Computed properties of Pd2Cu2As2SeS3 (Cm)

Pd2Cu2As2SeS3 was built from PdCuAsSe2 (Cmc21; itself a constructed crystal) by replacing 75% of the Se by S in an ordered pattern.

Method
The geometry is from r2SCAN (VASP, 500 eV cutoff) under symmetry constraints. Values from PBEsol (GPAW) and the machine-learned potential MACE-MPA-0 follow a separate relaxation.

Computing times, on virtual CPUs of a shared AMD EPYC server
Method | k-points | One run
r2SCAN (VASP) | 8×5×8 | not given
r2SCAN (GPAW) | 8×5×8 | 20 min on 8 CPUs
PBEsol (GPAW) | 8×5×8 | 4.5 min on 8 CPUs
MACE-MPA-0 | n/a | under 1 s on 1 CPU
One run is the wall time to compute the 10-atom cell from scratch, at fixed geometry with those k-points, plus any analysis of its bands, orbitals and charges, which differs between methods.

The formation energy's elemental references include the S8 molecule. The density of states is a broadened average over interpolated bands, and can be 20% or more from the value at the Fermi level itself.

Structure
{"space_group": "Cm (No. 8)", "abc_angstrom": [16.001, 3.807, 5.947], "angles": [90, 90.88, 90], "sites": [["Cu", "2a", 0.9479, 0, 0.5304], ["Cu", "2a", 0.0568, 0, 0.9847], ["As", "2a", 0.7312, 0, 0.8997], ["As", "2a", 0.2663, 0, 0.4017], ["Se", "2a", 0.921, 0, 0.135], ["S", "2a", 0.0832, 0, 0.6173], ["S", "2a", 0.6179, 0, 0.1236], ["S", "2a", 0.3795, 0, 0.639], ["Pd", "2a", 0.6749, 0, 0.5076], ["Pd", "2a", 0.3214, 0, 0.0131]]}

Properties
Formation energy (eV/atom): r2SCAN gives −0.374, PBEsol gives −0.341, MACE-MPA-0 gives −0.297
Volume per atom (Å³): r2SCAN gives 18.11, PBEsol gives 17.73, MACE-MPA-0 gives 18.50
Bulk modulus (GPa): MACE-MPA-0 gives 81
Density of states within 0.4 eV of E_F (states/eV per atom): r2SCAN gives 0.40, PBEsol gives 0.41

It has no band gap in r2SCAN, and the states at the Fermi level are mainly Cu d, Pd d and S p.

Stability
At 0 K, MACE-MPA-0 finds no imaginary vibration in a supercell of 40 atoms.